Relaxed crystal structures

Fe3Pt13 (Amm2), relaxed in r2SCAN:
{"group": "Amm2", "cell": {"a": 5.512, "b": 9.117, "c": 9.503}, "sites": [["Fe", "2a", 0, 0, 0], ["Fe", "4c", 0.2467, 0, 0.2535], ["Pt", "2a", 0, 0, 0.4978], ["Pt", "2b", 0.5, 0, 0.014], ["Pt", "2b", 0.5, 0, 0.4958], ["Pt", "4c", 0.249, 0, 0.757], ["Pt", "4d", 0, 0.2441, 0.3355], ["Pt", "4e", 0.5, 0.2428, 0.3344], ["Pt", "8f", 0.2467, 0.2399, 0.0859]]}

FePd2Pt5 (I4/mmm), relaxed in r2SCAN:
{"group": "I4/mmm", "cell": {"a": 3.906, "c": 15.62}, "sites": [["Fe", "2a", 0, 0, 0], ["Pd", "4e", 0, 0, 0.2524], ["Pt", "2b", 0, 0, 0.5], ["Pt", "8g", 0, 0.5, 0.1207]]}

Fe3Pt4Ag (P4/mmm), relaxed in r2SCAN:
{"group": "P4/mmm", "cell": {"a": 2.761, "c": 15.198}, "sites": [["Fe", "1a", 0, 0, 0], ["Fe", "2g", 0, 0, 0.2423], ["Pt", "2h", 0.5, 0.5, 0.1206], ["Pt", "2h", 0.5, 0.5, 0.3587], ["Ag", "1b", 0, 0, 0.5]]}

FePd2Pt5 (P4/mmm), relaxed in r2SCAN:
{"group": "P4/mmm", "cell": {"a": 3.909, "c": 7.794}, "sites": [["Fe", "1a", 0, 0, 0], ["Pt", "1c", 0.5, 0.5, 0], ["Pd", "1b", 0, 0, 0.5], ["Pd", "1d", 0.5, 0.5, 0.5], ["Pt", "4i", 0, 0.5, 0.2415]]}
